Relaxed surfaces of CaTe (P63/mmc)

Miller indices refer to the conventional cell with roughly a = 4.5 Å, c = 7.6 Å. A slab's termination, or an adsorbate's site, needn't be the most stable one. Unless it was free, the lattice is the bulk crystal's, which may come from another functional.

A (10-10) slab (8 Ca and 8 Te atoms), relaxed in r2SCAN:
16
Lattice="4.456 0 0 0 7.6342 0 0 0 29.1696" pbc="T T F"
Te 0 5.726 7.632
Ca 2.228 3.968 8.879
Ca 2.228 7.484 8.879
Te 0 1.909 9.965
Te 2.228 5.726 11.496
Ca 0 0.013 12.656
Ca 0 3.804 12.656
Te 2.228 1.909 13.917
Te 0 5.726 15.253
Ca 2.228 3.83 16.513
Ca 2.228 7.622 16.513
Te 0 1.909 17.674
Te 2.228 5.726 19.204
Ca 0 0.151 20.291
Ca 0 3.666 20.291
Te 2.228 1.909 21.537

A (11-24) slab (16 Ca and 16 Te atoms), relaxed in r2SCAN:
32
Lattice="7.718 0 0 0 11.7347 0 0 0 25.1662" pbc="T T F"
Te 6.639 3.046 7.429
Te 1.079 8.913 7.429
Ca 0.122 0.106 7.691
Ca 7.596 5.973 7.691
Te 2.654 1.212 8.961
Ca 4.096 4.006 9.009
Te 5.064 7.079 8.961
Ca 3.622 9.874 9.009
Ca 0.063 2.532 10.363
Te 1.364 5.429 10.355
Ca 7.655 8.399 10.363
Te 6.354 11.297 10.355
Ca 3.856 0.757 11.873
Te 5.184 3.692 11.899
Ca 3.862 6.624 11.873
Te 2.534 9.559 11.899
Te 1.325 2.066 13.267
Ca 7.715 5.001 13.293
Te 6.393 7.933 13.267
Ca 0.003 10.868 13.293
Te 5.223 0.328 14.811
Ca 3.922 3.226 14.803
Te 2.495 6.196 14.811
Ca 3.796 9.093 14.803
Ca 0.237 1.751 16.157
Te 6.513 4.546 16.205
Ca 7.481 7.619 16.157
Te 1.205 10.414 16.205
Ca 3.981 5.652 17.475
Ca 3.737 11.519 17.475
Te 2.78 2.712 17.737
Te 4.938 8.579 17.737

A (10-12) slab (12 Ca and 12 Te atoms), relaxed in r2SCAN:
24
Lattice="4.456 0 0 0 10.8558 0 0 0 29.4935" pbc="T T F"
Te 2.228 0.358 7.543
Ca 0 2.492 8.012
Ca 2.228 8.148 8.186
Te 2.228 4.987 8.271
Te 0 8.534 10.258
Ca 0 5.336 10.581
Ca 2.228 0.021 10.657
Te 0 2.224 11.169
Te 2.228 5.79 12.905
Ca 2.228 2.637 13.424
Ca 0 8.012 13.42
Te 2.228 10.297 13.817
Te 0 3.065 15.676
Ca 2.228 5.351 16.073
Ca 0 10.726 16.07
Te 0 7.573 16.588
Te 2.228 0.283 18.324
Ca 0 2.485 18.837
Ca 2.228 8.026 18.913
Te 2.228 4.828 19.235
Te 0 8.375 21.222
Ca 0 5.214 21.308
Ca 2.228 0.015 21.482
Te 0 2.149 21.951

A (10-11) slab (20 Ca and 20 Te atoms), relaxed in r2SCAN:
40
Lattice="8.8395 0 0 -2.2463 8.6242 0 0 0 32.24" pbc="T T F"
Ca 6.371 8.543 8.071
Te 4.821 3.56 8.92
Te 3.67 7.858 8.961
Ca 2.155 5.088 9.35
Te 0.517 2.443 9.434
Te -0.522 6.769 9.421
Ca 3.292 0.937 9.471
Ca 6.528 1.81 10.91
Ca 5.45 5.911 10.892
Te 2.666 5.297 12.432
Te 3.822 0.999 12.497
Ca 1.025 2.549 12.68
Ca -0.097 6.902 12.656
Te 5.966 8.454 12.906
Te 7.127 4.164 12.966
Ca 4.344 3.452 14.429
Ca 3.235 7.731 14.407
Te 1.562 2.712 15.835
Te 0.44 7.02 15.823
Ca 6.518 8.604 16.089
Ca 7.646 4.294 16.151
Te 6.009 1.562 16.405
Te 4.884 5.878 16.417
Ca 3.227 0.822 17.811
Ca 2.09 5.168 17.833
Te 0.444 0.11 19.274
Te -0.641 4.445 19.334
Ca 6.546 1.725 19.56
Ca 5.422 5.996 19.584
Te 3.749 3.275 19.743
Te 2.659 7.601 19.808
Ca 1.043 2.464 21.33
Ca -0.126 6.988 21.348
Te 7.054 1.831 22.806
Ca 4.279 3.337 22.769
Te 5.846 6.129 22.819
Ca 3.17 7.811 22.89
Te 2.75 0.714 23.32
Te 1.655 5.04 23.279
Ca -1.046 4.355 24.169

A (20-23) slab (28 Ca and 28 Te atoms), relaxed in r2SCAN:
56
Lattice="8.912 0 0 2.228 19.1612 0 0 0 25.7825" pbc="T T F"
Ca 2.226 18.807 8.023
Te 6.684 11.266 8.156
Te 2.228 11.376 8.167
Te 6.684 15.801 8.31
Ca 4.527 13.499 8.354
Ca 8.841 13.498 8.359
Te 2.227 15.886 8.35
Ca 2.231 8.513 9.279
Ca 6.682 8.452 9.314
Te 2.225 0.869 9.597
Te 6.69 0.87 9.602
Te 2.229 5.405 9.828
Te 6.682 5.375 9.845
Ca 4.453 3.047 9.946
Ca 8.918 3.09 10.028
Ca 4.571 16.739 10.401
Ca 8.796 16.737 10.404
Te 4.45 9.154 11.292
Te 8.919 9.163 11.292
Ca 2.232 11.546 11.285
Ca 6.68 11.523 11.281
Te 4.454 13.762 11.535
Te 8.913 13.758 11.542
Ca 4.451 6.044 12.118
Ca 8.918 6.08 12.116
Te 2.231 17.58 12.678
Te 6.683 17.578 12.658
Ca 2.228 0.71 12.891
Ca 6.684 0.71 12.891
Te 4.453 3.001 13.104
Te 8.913 3.003 13.124
Ca 2.233 14.537 13.665
Ca 6.678 14.501 13.667
Te 2.23 6.82 14.247
Te 6.683 6.823 14.24
Ca 4.452 9.036 14.498
Ca 8.916 9.058 14.502
Te 2.234 11.427 14.491
Te 6.677 11.419 14.49
Ca 2.112 3.843 15.381
Ca 6.799 3.845 15.378
Ca 2.231 17.535 15.837
Ca 6.678 17.492 15.755
Te 8.914 15.206 15.938
Te 4.455 15.176 15.955
Te 6.678 0.55 16.181
Te 2.231 0.551 16.186
Ca 4.453 12.069 16.504
Ca 8.913 12.129 16.468
Te 4.457 4.696 17.432
Ca 2.157 7.083 17.428
Ca 6.755 7.084 17.423
Te 8.911 4.78 17.472
Te 4.456 9.205 17.615
Te 8.912 9.315 17.626
Ca 4.458 1.774 17.76

A (20-21) slab (28 Ca and 28 Te atoms), relaxed in r2SCAN:
56
Lattice="8.912 0 0 2.228 15.7485 0 0 0 28.1147" pbc="T T F"
Te 2.229 5.781 7.743
Te 6.683 5.787 7.746
Ca 2.221 15.643 8.076
Ca 4.458 3.699 8.49
Ca 8.909 3.78 8.607
Te 2.227 1.542 9.121
Te 6.684 1.548 9.138
Ca 4.451 7.153 9.391
Ca 8.917 7.19 9.385
Te 2.227 13.135 9.617
Te 6.686 13.151 9.57
Ca 4.533 11.162 10.489
Ca 8.836 11.166 10.502
Te 2.231 8.972 10.933
Te 6.681 8.904 10.973
Ca 4.558 14.779 11.197
Ca 8.81 14.78 11.205
Te 4.455 4.834 11.486
Te 8.912 4.892 11.529
Ca 2.205 2.7 12.169
Ca 6.706 2.709 12.2
Te 8.912 0.545 12.926
Te 4.454 0.592 12.969
Ca 2.244 6.437 13.082
Ca 6.669 6.42 13.115
Te 4.46 12.312 13.377
Te 8.908 12.318 13.385
Ca 2.224 10.163 14.036
Ca 6.688 10.15 14.078
Te 4.452 8.001 14.738
Te 8.916 7.995 14.73
Ca 2.243 13.893 15
Ca 6.668 13.876 15.033
Te 2.229 3.973 15.145
Te 6.683 4.02 15.188
Ca 4.479 1.865 15.946
Ca 8.89 1.856 15.915
Te 8.912 15.421 16.586
Te 4.457 15.479 16.629
Ca 4.354 5.535 16.918
Ca 9.014 5.533 16.91
Te 2.231 11.409 17.141
Te 6.681 11.341 17.182
Ca 8.988 9.148 17.613
Ca 4.379 9.151 17.625
Te 2.226 7.162 18.545
Te 6.685 7.179 18.497
Ca 8.907 13.123 18.729
Ca 4.461 13.16 18.724
Te 4.457 3.022 18.994
Te 8.912 3.016 18.977
Ca 6.686 0.785 19.508
Ca 2.226 0.865 19.624
Ca 6.691 4.671 20.039
Te 2.229 14.526 20.369
Te 6.683 14.533 20.372
